Relaxed structures from a DFT study of these cases:
- a 2-atom Ru cluster on Ge(100)-(2×1), with one H on each dimer atom
- a single Ru adatom on Ge(100)-(2×1), with one H on each dimer atom
- a 3-atom Ru cluster on Ge(100)-(2×1), with one H on each dimer atom

They can include metastable forms and reference structures, such as a clean host or a free molecule. Learned potentials proposed many of the starting structures, and made any amorphous part.

A slab (Ge56H24Ru), relaxed in r2SCAN+rVV10 with the first 32 atoms held:
81
Lattice="11.3135 0 0 0 11.3135 0 0 0 29.2" pbc="T T F"
H 3.676 0.85 2.007
H 9.33 0.848 2
H 4.807 1.982 2.007
H 10.466 1.984 2
H 0.845 3.676 2
H 6.504 3.679 2.007
H 1.981 4.812 2
H 7.635 4.81 2.007
H 3.673 6.505 2
H 9.332 6.507 2.007
H 4.81 7.641 2
H 10.464 7.638 2.007
H 0.847 9.335 2.007
H 6.502 9.333 2
H 1.979 10.467 2.007
H 7.638 10.469 2
Ge 2.827 0.002 2.937
Ge 8.484 0.002 2.937
Ge -0.001 2.83 2.937
Ge 5.656 2.83 2.937
Ge 2.827 5.659 2.937
Ge 8.484 5.659 2.937
Ge -0.001 8.487 2.937
Ge 5.656 8.487 2.937
Ge 1.413 1.416 4.352
Ge 7.07 1.416 4.352
Ge 4.241 4.244 4.352
Ge 9.898 4.244 4.352
Ge 1.413 7.073 4.352
Ge 7.07 7.073 4.352
Ge 4.241 9.901 4.352
Ge 9.898 9.901 4.352
Ge 5.671 11.292 5.741
Ge 11.306 0.023 5.76
Ge 8.532 2.806 5.756
Ge 2.789 2.858 5.769
Ge 11.311 5.64 5.771
Ge 5.629 5.689 5.758
Ge 2.844 8.482 5.769
Ge 8.469 8.483 5.759
Ge 4.237 1.408 7.064
Ge 7.086 4.251 7.051
Ge 9.876 7.054 7.137
Ge 1.423 9.923 7.119
Ge 7.079 9.899 7.202
Ge 9.938 1.421 7.256
Ge 1.36 4.235 7.27
Ge 4.235 7.086 7.258
Ge 5.72 2.789 8.368
Ge 2.825 0.062 8.498
Ge 8.441 5.615 8.524
Ge 0.015 8.474 8.46
Ge 8.524 11.273 8.638
Ge 2.778 5.676 8.684
Ge 5.624 8.564 8.691
Ge 11.266 2.862 8.813
Ge 4.289 4.101 9.795
Ge 7.051 1.422 9.909
Ge 1.315 7.137 10.043
Ge 7.172 7.152 9.991
Ge 10.013 9.842 9.985
Ge 4.147 10.036 10.043
Ge 1.528 1.409 10.11
Ge 9.66 4.265 10.167
Ge 5.891 5.459 11.174
Ge 5.236 0.565 11.282
Ge 10.746 6.173 11.298
Ge 9.055 8.018 11.289
Ge 2.292 9.016 11.283
Ge 0.535 10.803 11.283
Ge 3.388 2.432 11.469
Ge 7.864 3.069 11.5
Ru 5.448 3.482 12.163
H 5.734 0.034 12.64
H 8.702 2.393 12.611
H 8.626 8.421 12.71
H 2.681 8.638 12.724
H 0.114 11.122 12.729
H 11.14 5.872 12.755
H 6.16 3.139 13.611
H 5.383 3.738 13.781

A slab (Ge56H24Ru), relaxed in r2SCAN+rVV10 with the first 32 atoms held:
81
Lattice="11.3135 0 0 0 11.3135 0 0 0 29.2" pbc="T T F"
H 3.676 0.85 2.007
H 9.33 0.848 2
H 4.807 1.982 2.007
H 10.466 1.984 2
H 0.845 3.676 2
H 6.504 3.679 2.007
H 1.981 4.812 2
H 7.635 4.81 2.007
H 3.673 6.505 2
H 9.332 6.507 2.007
H 4.81 7.641 2
H 10.464 7.638 2.007
H 0.847 9.335 2.007
H 6.502 9.333 2
H 1.979 10.467 2.007
H 7.638 10.469 2
Ge 2.827 0.002 2.937
Ge 8.484 0.002 2.937
Ge -0.001 2.83 2.937
Ge 5.656 2.83 2.937
Ge 2.827 5.659 2.937
Ge 8.484 5.659 2.937
Ge -0.001 8.487 2.937
Ge 5.656 8.487 2.937
Ge 1.413 1.416 4.352
Ge 7.07 1.416 4.352
Ge 4.241 4.244 4.352
Ge 9.898 4.244 4.352
Ge 1.413 7.073 4.352
Ge 7.07 7.073 4.352
Ge 4.241 9.901 4.352
Ge 9.898 9.901 4.352
Ge 5.664 5.658 5.738
Ge 11.278 0.037 5.754
Ge 8.507 2.808 5.763
Ge 2.805 2.85 5.771
Ge 0.02 5.643 5.758
Ge 2.839 8.464 5.76
Ge 8.471 8.502 5.769
Ge 5.668 11.298 5.756
Ge 4.224 1.398 7.105
Ge 7.088 4.244 7.107
Ge 9.915 7.068 7.11
Ge 1.399 9.923 7.076
Ge 4.289 7.062 7.194
Ge 7.053 9.893 7.242
Ge 9.903 1.433 7.27
Ge 1.394 4.25 7.263
Ge 5.663 2.806 8.443
Ge 8.513 5.656 8.48
Ge 11.3 8.53 8.464
Ge 2.81 11.276 8.471
Ge 8.439 0.017 8.697
Ge 2.941 5.609 8.663
Ge 5.628 8.489 8.693
Ge 11.303 2.85 8.756
Ge 1.786 7.436 9.835
Ge 1.459 1.296 10.005
Ge 6.939 1.458 10.022
Ge 4.344 4.107 10.026
Ge 7.124 6.994 9.97
Ge 4.003 9.809 10.022
Ge 9.818 4.352 10.08
Ge 9.92 9.897 10.093
Ge 5.059 0.413 11.227
Ru 0.111 8.292 11.178
Ge 3.346 2.229 11.261
Ge 7.927 3.331 11.271
Ge 6.192 5.118 11.263
Ge 8.797 7.96 11.456
Ge 0.498 10.908 11.483
Ge 10.501 6.132 11.654
Ge 2.35 9.175 11.987
H 5.444 0.062 12.676
H 11.201 0.218 12.747
H 2.974 2.616 12.702
H 8.291 2.966 12.72
H 5.806 5.519 12.697
H 0.151 8.183 12.772
H 8.236 8.519 12.768
H 10.547 5.501 13.057

A slab (Ge56H24Ru), relaxed in r2SCAN+rVV10 with the first 32 atoms held:
81
Lattice="11.3135 0 0 0 11.3135 0 0 0 29.2" pbc="T T F"
H 3.676 0.85 2.007
H 9.33 0.848 2
H 4.807 1.982 2.007
H 10.466 1.984 2
H 0.845 3.676 2
H 6.504 3.679 2.007
H 1.981 4.812 2
H 7.635 4.81 2.007
H 3.673 6.505 2
H 9.332 6.507 2.007
H 4.81 7.641 2
H 10.464 7.638 2.007
H 0.847 9.335 2.007
H 6.502 9.333 2
H 1.979 10.467 2.007
H 7.638 10.469 2
Ge 2.827 0.002 2.937
Ge 8.484 0.002 2.937
Ge -0.001 2.83 2.937
Ge 5.656 2.83 2.937
Ge 2.827 5.659 2.937
Ge 8.484 5.659 2.937
Ge -0.001 8.487 2.937
Ge 5.656 8.487 2.937
Ge 1.413 1.416 4.352
Ge 7.07 1.416 4.352
Ge 4.241 4.244 4.352
Ge 9.898 4.244 4.352
Ge 1.413 7.073 4.352
Ge 7.07 7.073 4.352
Ge 4.241 9.901 4.352
Ge 9.898 9.901 4.352
Ge 0.037 5.63 5.744
Ge 5.684 11.277 5.744
Ge 11.286 0.028 5.768
Ge 2.817 2.847 5.757
Ge 8.499 2.815 5.775
Ge 5.638 5.676 5.76
Ge 2.851 8.462 5.771
Ge 8.467 8.497 5.757
Ge 4.248 1.391 7.062
Ge 7.06 4.255 7.116
Ge 9.923 7.066 7.062
Ge 1.409 9.905 7.094
Ge 1.422 4.243 7.246
Ge 7.072 9.892 7.247
Ge 9.895 1.42 7.277
Ge 4.26 7.056 7.279
Ge 2.811 0.031 8.448
Ge 5.659 2.777 8.443
Ge 8.537 5.655 8.444
Ge 11.284 8.503 8.448
Ge 8.449 0.014 8.746
Ge 11.301 2.866 8.746
Ge 2.772 5.683 8.768
Ge 5.631 8.542 8.767
Ru 5.22 6.098 9.903
Ge 1.471 1.339 10.012
Ge 4.194 3.978 9.972
Ge 7.338 7.12 9.975
Ge 1.283 7.18 10.011
Ge 9.977 9.844 10.012
Ge 4.134 10.033 10.011
Ge 6.998 1.543 10.067
Ge 9.771 4.316 10.067
H 4.399 6.919 10.946
Ge 5.134 0.525 11.302
Ge 10.79 6.18 11.302
Ge 2.293 9.022 11.262
Ge 0.528 10.787 11.27
Ge 3.317 2.22 11.365
Ge 7.888 3.426 11.379
Ge 9.097 7.999 11.365
Ge 6.062 5.237 11.954
H 5.495 0.113 12.739
H 8.505 2.808 12.658
H 11.202 5.82 12.739
H 2.668 8.647 12.705
H 0.136 11.179 12.704
H 2.918 2.676 12.776
H 8.64 8.398 12.776

A slab (Ge56H24Ru), relaxed in PBEsol with the first 32 atoms held:
81
Lattice="11.3135 0 0 0 11.3135 0 0 0 29.2" pbc="T T F"
H 3.676 0.85 2.007
H 9.33 0.848 2
H 4.807 1.982 2.007
H 10.466 1.984 2
H 0.845 3.676 2
H 6.504 3.679 2.007
H 1.981 4.812 2
H 7.635 4.81 2.007
H 3.673 6.505 2
H 9.332 6.507 2.007
H 4.81 7.641 2
H 10.464 7.638 2.007
H 0.847 9.335 2.007
H 6.502 9.333 2
H 1.979 10.467 2.007
H 7.638 10.469 2
Ge 2.827 0.002 2.937
Ge 8.484 0.002 2.937
Ge -0.001 2.83 2.937
Ge 5.656 2.83 2.937
Ge 2.827 5.659 2.937
Ge 8.484 5.659 2.937
Ge -0.001 8.487 2.937
Ge 5.656 8.487 2.937
Ge 1.413 1.416 4.352
Ge 7.07 1.416 4.352
Ge 4.241 4.244 4.352
Ge 9.898 4.244 4.352
Ge 1.413 7.073 4.352
Ge 7.07 7.073 4.352
Ge 4.241 9.901 4.352
Ge 9.898 9.901 4.352
Ge 5.665 5.656 5.744
Ge 11.277 0.038 5.756
Ge 8.505 2.809 5.768
Ge 2.804 2.853 5.778
Ge 0.021 5.642 5.761
Ge 2.841 8.462 5.767
Ge 8.471 8.501 5.774
Ge 5.666 11.3 5.761
Ge 4.223 1.4 7.119
Ge 7.09 4.246 7.122
Ge 9.918 7.068 7.118
Ge 1.398 9.924 7.082
Ge 4.29 7.056 7.206
Ge 7.046 9.888 7.248
Ge 9.906 1.435 7.277
Ge 1.396 4.255 7.276
Ge 5.662 2.809 8.463
Ge 8.52 5.657 8.499
Ge 11.285 8.547 8.476
Ge 2.809 11.272 8.487
Ge 8.424 0.027 8.699
Ge 2.94 5.615 8.688
Ge 5.63 8.482 8.71
Ge 11.304 2.85 8.767
Ge 1.82 7.502 9.824
Ge 1.454 1.292 10.02
Ge 7.14 7.002 9.996
Ge 3.978 9.777 10.035
Ge 6.928 1.455 10.05
Ge 4.345 4.108 10.053
Ge 9.829 4.353 10.1
Ge 9.899 9.923 10.113
Ge 5.037 0.395 11.241
Ru 0.091 8.329 11.159
Ge 3.342 2.221 11.279
Ge 7.93 3.335 11.291
Ge 6.202 5.121 11.284
Ge 8.823 7.933 11.501
Ge 0.482 10.916 11.511
Ge 10.546 6.136 11.657
Ge 2.311 9.182 12.019
H 5.42 0.042 12.704
H 2.968 2.598 12.735
H 5.817 5.519 12.731
H 11.167 0.238 12.772
H 8.295 2.97 12.753
H 0.121 8.218 12.762
H 8.255 8.501 12.82
H 10.637 5.507 13.072

A slab (Ge56H24Ru), relaxed in rev-vdW-DF2 with the first 32 atoms held:
81
Lattice="11.3135 0 0 0 11.3135 0 0 0 29.2" pbc="T T F"
H 3.676 0.85 2.007
H 9.33 0.848 2
H 4.807 1.982 2.007
H 10.466 1.984 2
H 0.845 3.676 2
H 6.504 3.679 2.007
H 1.981 4.812 2
H 7.635 4.81 2.007
H 3.673 6.505 2
H 9.332 6.507 2.007
H 4.81 7.641 2
H 10.464 7.638 2.007
H 0.847 9.335 2.007
H 6.502 9.333 2
H 1.979 10.467 2.007
H 7.638 10.469 2
Ge 2.827 0.002 2.937
Ge 8.484 0.002 2.937
Ge -0.001 2.83 2.937
Ge 5.656 2.83 2.937
Ge 2.827 5.659 2.937
Ge 8.484 5.659 2.937
Ge -0.001 8.487 2.937
Ge 5.656 8.487 2.937
Ge 1.413 1.416 4.352
Ge 7.07 1.416 4.352
Ge 4.241 4.244 4.352
Ge 9.898 4.244 4.352
Ge 1.413 7.073 4.352
Ge 7.07 7.073 4.352
Ge 4.241 9.901 4.352
Ge 9.898 9.901 4.352
Ge 11.278 0.035 5.785
Ge 8.503 2.812 5.796
Ge 2.806 2.851 5.809
Ge 0.018 5.648 5.793
Ge 5.668 5.652 5.771
Ge 2.836 8.464 5.8
Ge 8.479 8.496 5.805
Ge 5.662 11.303 5.788
Ge 4.222 1.399 7.183
Ge 7.089 4.244 7.183
Ge 9.928 7.072 7.196
Ge 1.39 9.923 7.151
Ge 9.906 1.437 7.323
Ge 1.397 4.26 7.327
Ge 4.292 7.051 7.253
Ge 7.052 9.892 7.289
Ge 5.661 2.807 8.555
Ge 8.521 5.653 8.589
Ge 11.287 8.554 8.602
Ge 2.808 11.268 8.58
Ge 8.433 0.02 8.767
Ge 11.307 2.851 8.838
Ge 2.936 5.624 8.771
Ge 5.636 8.483 8.77
Ge 1.861 7.535 9.964
Ge 1.448 1.299 10.133
Ge 7.127 7 10.1
Ge 3.977 9.749 10.139
Ge 6.937 1.439 10.153
Ge 4.335 4.113 10.167
Ge 9.834 4.342 10.211
Ge 9.879 9.917 10.249
Ru 0.123 8.31 11.344
Ge 5.047 0.373 11.379
Ge 3.334 2.225 11.427
Ge 7.936 3.315 11.436
Ge 6.19 5.125 11.43
Ge 8.797 7.962 11.624
Ge 0.419 10.953 11.645
Ge 10.556 6.12 11.805
Ge 2.291 9.215 12.222
H 5.449 11.312 12.839
H 11.081 0.305 12.888
H 2.945 2.613 12.883
H 8.317 2.932 12.896
H 5.791 5.545 12.875
H 8.21 8.532 12.943
H 0.156 8.199 12.957
H 10.542 5.47 13.222

A slab (Ge56H24Ru2), relaxed in r2SCAN+rVV10 with the first 32 atoms held:
82
Lattice="11.3135 0 0 0 11.3135 0 0 0 29.2" pbc="T T F"
H 3.676 0.85 2.007
H 9.33 0.848 2
H 4.807 1.982 2.007
H 10.466 1.984 2
H 0.845 3.676 2
H 6.504 3.679 2.007
H 1.981 4.812 2
H 7.635 4.81 2.007
H 3.673 6.505 2
H 9.332 6.507 2.007
H 4.81 7.641 2
H 10.464 7.638 2.007
H 0.847 9.335 2.007
H 6.502 9.333 2
H 1.979 10.467 2.007
H 7.638 10.469 2
Ge 2.827 0.002 2.937
Ge 8.484 0.002 2.937
Ge -0.001 2.83 2.937
Ge 5.656 2.83 2.937
Ge 2.827 5.659 2.937
Ge 8.484 5.659 2.937
Ge -0.001 8.487 2.937
Ge 5.656 8.487 2.937
Ge 1.413 1.416 4.352
Ge 7.07 1.416 4.352
Ge 4.241 4.244 4.352
Ge 9.898 4.244 4.352
Ge 1.413 7.073 4.352
Ge 7.07 7.073 4.352
Ge 4.241 9.901 4.352
Ge 9.898 9.901 4.352
Ge 2.798 2.855 5.743
Ge 5.657 5.679 5.745
Ge 11.303 -0.001 5.759
Ge 8.507 2.814 5.785
Ge 0.022 5.641 5.767
Ge 2.829 8.47 5.777
Ge 8.46 8.508 5.758
Ge 5.685 11.286 5.756
Ge 4.208 1.393 7.052
Ge 7.109 4.302 7.122
Ge 9.898 7.082 7.094
Ge 1.366 9.87 7.144
Ge 9.933 1.399 7.248
Ge 4.271 7.076 7.213
Ge 1.427 4.245 7.252
Ge 7.052 9.876 7.25
Ge 2.805 0.001 8.449
Ge 5.517 2.948 8.356
Ge 8.522 5.732 8.542
Ge 11.21 8.493 8.555
Ge 0.05 2.781 8.702
Ge 2.865 5.678 8.675
Ge 5.664 8.438 8.717
Ge 8.476 11.308 8.678
Ge 7.054 1.736 9.729
Ge 9.901 4.291 9.978
Ge 1.405 7.18 9.977
Ge 4.169 9.979 9.956
Ge 1.538 1.323 10.054
Ge 4.312 4.206 10.054
Ge 7.258 7.121 10.139
Ge 9.891 9.791 10.244
H 6.842 9.805 10.747
Ge 5.318 0.467 11.174
Ge 8.001 3.419 11.233
Ru 7.628 11.123 11.16
Ge 3.459 2.255 11.283
Ge 6.217 5.188 11.256
Ge 2.341 9.035 11.272
Ge 0.559 10.783 11.324
Ge 0.041 5.697 11.355
Ru 8.268 8.754 11.629
Ge 9.58 7.082 12.228
H 0.815 4.89 12.409
H 8.341 2.826 12.615
H 8.012 10.317 12.639
H 3.102 2.613 12.74
H 5.836 5.427 12.73
H 2.764 8.603 12.687
H 0.284 11.184 12.785

A slab (Ge56H24Ru2), relaxed in r2SCAN+rVV10 with the first 32 atoms held:
82
Lattice="11.3135 0 0 0 11.3135 0 0 0 29.2" pbc="T T F"
H 3.676 0.85 2.007
H 9.33 0.848 2
H 4.807 1.982 2.007
H 10.466 1.984 2
H 0.845 3.676 2
H 6.504 3.679 2.007
H 1.981 4.812 2
H 7.635 4.81 2.007
H 3.673 6.505 2
H 9.332 6.507 2.007
H 4.81 7.641 2
H 10.464 7.638 2.007
H 0.847 9.335 2.007
H 6.502 9.333 2
H 1.979 10.467 2.007
H 7.638 10.469 2
Ge 2.827 0.002 2.937
Ge 8.484 0.002 2.937
Ge -0.001 2.83 2.937
Ge 5.656 2.83 2.937
Ge 2.827 5.659 2.937
Ge 8.484 5.659 2.937
Ge -0.001 8.487 2.937
Ge 5.656 8.487 2.937
Ge 1.413 1.416 4.352
Ge 7.07 1.416 4.352
Ge 4.241 4.244 4.352
Ge 9.898 4.244 4.352
Ge 1.413 7.073 4.352
Ge 7.07 7.073 4.352
Ge 4.241 9.901 4.352
Ge 9.898 9.901 4.352
Ge 8.463 8.508 5.75
Ge 5.676 11.294 5.75
Ge 8.48 2.834 5.767
Ge 2.805 2.852 5.752
Ge 0.021 5.636 5.752
Ge 5.659 5.654 5.767
Ge 2.823 8.49 5.767
Ge 0.003 11.312 5.767
Ge 4.245 1.412 7.075
Ge 9.895 7.076 7.075
Ge 9.897 1.415 7.191
Ge 1.413 4.245 7.229
Ge 7.07 4.245 7.178
Ge 4.243 7.074 7.191
Ge 1.413 9.901 7.178
Ge 7.07 9.901 7.235
Ge 2.846 0.065 8.506
Ge 5.593 2.812 8.506
Ge 8.547 5.677 8.506
Ge 11.294 8.424 8.506
Ge 8.499 0.016 8.658
Ge 11.305 2.822 8.662
Ge 2.836 5.666 8.661
Ge 5.641 8.472 8.657
Ge 1.533 1.437 10.049
Ge 7.045 1.51 9.988
Ge 4.22 4.125 10.049
Ge 9.919 4.363 10.049
Ge 7.094 6.978 9.988
Ge 1.294 7.051 10.049
Ge 4.147 9.925 9.988
Ge 9.992 9.876 9.988
Ge 7.99 3.388 11.248
Ge 6.149 5.101 11.248
Ge 2.27 8.981 11.248
Ge 0.556 10.821 11.248
Ge 5.521 0.137 11.334
Ge 8.619 8.352 11.334
Ru 2.354 3.303 11.368
Ru 0.472 5.186 11.368
Ge 3.84 1.818 11.974
H 0.652 3.485 11.977
H 2.173 5.005 11.977
Ge 10.3 6.671 11.973
H 8.027 8.944 12.621
H 6.113 10.857 12.621
H 8.299 2.978 12.699
H 5.84 5.51 12.699
H 2.679 8.671 12.699
H 0.147 11.131 12.699

A slab (Ge56H24Ru2), relaxed in r2SCAN+rVV10 with the first 32 atoms held:
82
Lattice="11.3135 0 0 0 11.3135 0 0 0 29.2" pbc="T T F"
H 3.676 0.85 2.007
H 9.33 0.848 2
H 4.807 1.982 2.007
H 10.466 1.984 2
H 0.845 3.676 2
H 6.504 3.679 2.007
H 1.981 4.812 2
H 7.635 4.81 2.007
H 3.673 6.505 2
H 9.332 6.507 2.007
H 4.81 7.641 2
H 10.464 7.638 2.007
H 0.847 9.335 2.007
H 6.502 9.333 2
H 1.979 10.467 2.007
H 7.638 10.469 2
Ge 2.827 0.002 2.937
Ge 8.484 0.002 2.937
Ge -0.001 2.83 2.937
Ge 5.656 2.83 2.937
Ge 2.827 5.659 2.937
Ge 8.484 5.659 2.937
Ge -0.001 8.487 2.937
Ge 5.656 8.487 2.937
Ge 1.413 1.416 4.352
Ge 7.07 1.416 4.352
Ge 4.241 4.244 4.352
Ge 9.898 4.244 4.352
Ge 1.413 7.073 4.352
Ge 7.07 7.073 4.352
Ge 4.241 9.901 4.352
Ge 9.898 9.901 4.352
Ge 11.303 0.002 5.737
Ge 2.793 2.861 5.743
Ge 8.494 2.837 5.778
Ge 0.02 5.639 5.768
Ge 5.652 5.676 5.752
Ge 2.837 8.466 5.772
Ge 8.463 8.499 5.768
Ge 5.688 11.28 5.756
Ge 4.21 1.397 7.039
Ge 9.875 7.041 7.115
Ge 1.354 9.861 7.118
Ge 9.953 1.431 7.19
Ge 7.094 4.306 7.151
Ge 4.275 7.079 7.225
Ge 1.43 4.253 7.259
Ge 7.057 9.876 7.261
Ge 2.784 0.003 8.405
Ge 5.537 2.898 8.389
Ge 11.215 8.469 8.525
Ge 8.523 0.021 8.614
Ge 8.491 5.724 8.613
Ge 0.025 2.809 8.692
Ge 2.885 5.667 8.69
Ge 5.691 8.418 8.744
Ge 7.206 1.793 9.725
Ge 4.125 9.95 9.903
Ge 1.522 1.34 10.004
Ge 9.764 4.152 10.029
Ge 1.387 7.158 9.98
Ge 4.392 4.24 10.073
Ge 9.881 9.847 10.099
Ge 7.267 7.147 10.249
Ge 5.189 0.528 11.02
Ge 3.413 2.317 11.243
Ge 11.28 5.641 11.3
Ge 2.287 9.054 11.26
Ge 0.514 10.813 11.268
Ge 6.359 5.052 11.35
H 6.698 9.958 11.397
Ru 7.439 0.105 11.523
Ge 8.113 3.129 11.616
Ru 8.293 8.955 11.637
Ge 9.719 7.326 12.038
H 0.697 5.025 12.503
H 8.455 10.511 12.619
H 3.092 2.561 12.728
H 2.728 8.662 12.681
H 0.212 11.207 12.723
H 5.822 5.374 12.765
H 6.884 0.313 12.98

A slab (Ge56H24Ru2), relaxed in PBEsol with the first 32 atoms held:
82
Lattice="11.3135 0 0 0 11.3135 0 0 0 29.2" pbc="T T F"
H 3.676 0.85 2.007
H 9.33 0.848 2
H 4.807 1.982 2.007
H 10.466 1.984 2
H 0.845 3.676 2
H 6.504 3.679 2.007
H 1.981 4.812 2
H 7.635 4.81 2.007
H 3.673 6.505 2
H 9.332 6.507 2.007
H 4.81 7.641 2
H 10.464 7.638 2.007
H 0.847 9.335 2.007
H 6.502 9.333 2
H 1.979 10.467 2.007
H 7.638 10.469 2
Ge 2.827 0.002 2.937
Ge 8.484 0.002 2.937
Ge -0.001 2.83 2.937
Ge 5.656 2.83 2.937
Ge 2.827 5.659 2.937
Ge 8.484 5.659 2.937
Ge -0.001 8.487 2.937
Ge 5.656 8.487 2.937
Ge 1.413 1.416 4.352
Ge 7.07 1.416 4.352
Ge 4.241 4.244 4.352
Ge 9.898 4.244 4.352
Ge 1.413 7.073 4.352
Ge 7.07 7.073 4.352
Ge 4.241 9.901 4.352
Ge 9.898 9.901 4.352
Ge 11.304 0.002 5.743
Ge 2.791 2.862 5.748
Ge 8.492 2.839 5.786
Ge 0.023 5.637 5.774
Ge 5.651 5.68 5.753
Ge 2.837 8.467 5.777
Ge 8.465 8.495 5.774
Ge 5.695 11.271 5.761
Ge 4.204 1.384 7.039
Ge 9.873 7.032 7.129
Ge 1.352 9.857 7.131
Ge 9.957 1.435 7.2
Ge 7.092 4.317 7.162
Ge 4.276 7.082 7.233
Ge 1.433 4.255 7.274
Ge 7.054 9.863 7.275
Ge 5.505 2.92 8.382
Ge 2.79 11.307 8.424
Ge 11.207 8.469 8.544
Ge 8.519 0.02 8.622
Ge 8.485 5.727 8.648
Ge 0.03 2.809 8.711
Ge 2.884 5.676 8.708
Ge 5.698 8.4 8.77
Ge 7.231 1.851 9.673
Ge 4.136 9.94 9.927
Ge 1.536 1.342 10.023
Ge 1.377 7.158 10.006
Ge 9.744 4.125 10.052
Ge 4.399 4.257 10.097
Ge 9.883 9.868 10.118
Ge 7.282 7.161 10.303
Ge 5.221 0.544 10.996
Ge 3.437 2.316 11.248
Ge 11.257 5.637 11.321
Ge 2.285 9.057 11.284
Ge 0.523 10.818 11.289
Ru 7.487 0.15 11.444
Ge 6.39 5.026 11.372
H 6.724 9.988 11.351
Ru 8.29 9 11.638
Ge 8.119 3.071 11.661
Ge 9.708 7.348 12.042
H 0.664 5.049 12.562
H 8.472 10.568 12.579
H 2.724 8.663 12.717
H 3.133 2.536 12.754
H 5.84 5.324 12.802
H 0.219 11.21 12.756
H 6.985 0.379 12.926

A slab (Ge56H24Ru2), relaxed in rev-vdW-DF2 with the first 32 atoms held:
82
Lattice="11.3135 0 0 0 11.3135 0 0 0 29.2" pbc="T T F"
H 3.676 0.85 2.007
H 9.33 0.848 2
H 4.807 1.982 2.007
H 10.466 1.984 2
H 0.845 3.676 2
H 6.504 3.679 2.007
H 1.981 4.812 2
H 7.635 4.81 2.007
H 3.673 6.505 2
H 9.332 6.507 2.007
H 4.81 7.641 2
H 10.464 7.638 2.007
H 0.847 9.335 2.007
H 6.502 9.333 2
H 1.979 10.467 2.007
H 7.638 10.469 2
Ge 2.827 0.002 2.937
Ge 8.484 0.002 2.937
Ge -0.001 2.83 2.937
Ge 5.656 2.83 2.937
Ge 2.827 5.659 2.937
Ge 8.484 5.659 2.937
Ge -0.001 8.487 2.937
Ge 5.656 8.487 2.937
Ge 1.413 1.416 4.352
Ge 7.07 1.416 4.352
Ge 4.241 4.244 4.352
Ge 9.898 4.244 4.352
Ge 1.413 7.073 4.352
Ge 7.07 7.073 4.352
Ge 4.241 9.901 4.352
Ge 9.898 9.901 4.352
Ge 8.487 2.842 5.816
Ge 2.797 2.858 5.781
Ge 0.021 5.638 5.802
Ge 5.654 5.674 5.784
Ge 2.835 8.47 5.808
Ge 8.465 8.495 5.807
Ge 5.692 11.276 5.792
Ge 11.306 11.312 5.769
Ge 4.212 1.391 7.113
Ge 9.957 1.431 7.245
Ge 7.091 4.316 7.231
Ge 9.871 7.029 7.191
Ge 1.349 9.857 7.192
Ge 1.431 4.254 7.323
Ge 4.281 7.084 7.284
Ge 7.051 9.867 7.33
Ge 2.781 0.001 8.512
Ge 5.519 2.916 8.501
Ge 11.205 8.466 8.633
Ge 8.522 0.023 8.703
Ge 8.479 5.735 8.741
Ge 0.017 2.813 8.783
Ge 2.884 5.679 8.779
Ge 5.701 8.399 8.854
Ge 7.236 1.823 9.836
Ge 4.133 9.942 10.029
Ge 1.512 1.348 10.13
Ge 1.382 7.154 10.116
Ge 9.73 4.114 10.165
Ge 4.392 4.276 10.216
Ge 9.866 9.854 10.231
Ge 7.282 7.174 10.428
Ge 5.189 0.542 11.163
Ge 3.397 2.343 11.396
Ge 2.295 9.048 11.429
Ge 0.503 10.821 11.434
Ge 6.376 5.045 11.537
Ge 11.284 5.602 11.455
H 6.703 9.961 11.637
Ru 7.459 0.14 11.659
Ru 8.305 8.98 11.819
Ge 8.139 3.068 11.861
Ge 9.748 7.335 12.25
H 0.743 4.968 12.652
H 8.491 10.554 12.771
H 3.066 2.583 12.9
H 2.753 8.633 12.858
H 0.194 11.238 12.901
H 5.794 5.377 12.956
H 6.957 0.427 13.136

A slab (Ge56H24Ru3), relaxed in r2SCAN+rVV10 with the first 32 atoms held:
83
Lattice="11.3135 0 0 0 11.3135 0 0 0 29.2" pbc="T T F"
H 3.676 0.85 2.007
H 9.33 0.848 2
H 4.807 1.982 2.007
H 10.466 1.984 2
H 0.845 3.676 2
H 6.504 3.679 2.007
H 1.981 4.812 2
H 7.635 4.81 2.007
H 3.673 6.505 2
H 9.332 6.507 2.007
H 4.81 7.641 2
H 10.464 7.638 2.007
H 0.847 9.335 2.007
H 6.502 9.333 2
H 1.979 10.467 2.007
H 7.638 10.469 2
Ge 2.827 0.002 2.937
Ge 8.484 0.002 2.937
Ge -0.001 2.83 2.937
Ge 5.656 2.83 2.937
Ge 2.827 5.659 2.937
Ge 8.484 5.659 2.937
Ge -0.001 8.487 2.937
Ge 5.656 8.487 2.937
Ge 1.413 1.416 4.352
Ge 7.07 1.416 4.352
Ge 4.241 4.244 4.352
Ge 9.898 4.244 4.352
Ge 1.413 7.073 4.352
Ge 7.07 7.073 4.352
Ge 4.241 9.901 4.352
Ge 9.898 9.901 4.352
Ge 2.845 2.84 5.746
Ge 8.48 2.808 5.742
Ge 11.3 5.697 5.719
Ge 0.003 11.287 5.741
Ge 5.615 5.677 5.784
Ge 2.864 8.435 5.822
Ge 8.445 8.543 5.764
Ge 5.685 11.293 5.786
Ge 9.82 1.3 7.135
Ge 4.285 1.438 7.14
Ge 1.404 4.287 7.083
Ge 7.087 4.267 7.098
Ge 9.919 7.16 7.088
Ge 1.452 9.924 7.154
Ge 7.064 9.894 7.311
Ge 4.208 6.969 7.378
Ge 11.223 2.844 8.312
Ge 8.418 5.814 8.409
Ge 2.833 0.086 8.543
Ge 5.777 2.795 8.527
Ge 0.032 8.513 8.532
Ge 2.694 5.467 8.821
Ge 5.615 8.488 8.771
Ge 8.556 11.26 8.797
Ge 9.811 4.29 9.611
Ge 1.553 1.827 9.752
Ge 7.162 1.518 10.116
Ge 1.311 7.079 10.07
Ge 7.17 7.064 10.087
Ge 4.145 10.011 10.085
Ge 4.601 4.055 10.22
Ge 10.112 9.852 10.176
Ru 2.376 3.821 10.848
H 10.692 2.024 11.338
Ge 8.265 3.412 11.303
Ge 10.762 5.994 11.257
Ge 9.103 7.916 11.331
Ge 2.334 8.921 11.345
Ge 5.316 0.446 11.38
Ge 6.436 5.123 11.415
Ge 0.66 10.774 11.63
Ge 3.313 1.848 11.969
Ru 10.615 3.68 11.979
Ru 0.957 1.74 12.096
H 1.188 3.622 12.186
H 2.833 8.484 12.736
H 5.779 11.203 12.742
H 6.032 5.54 12.84
H 8.697 8.244 12.781
H 9.921 4.508 13.156
H 10.904 2.652 13.286
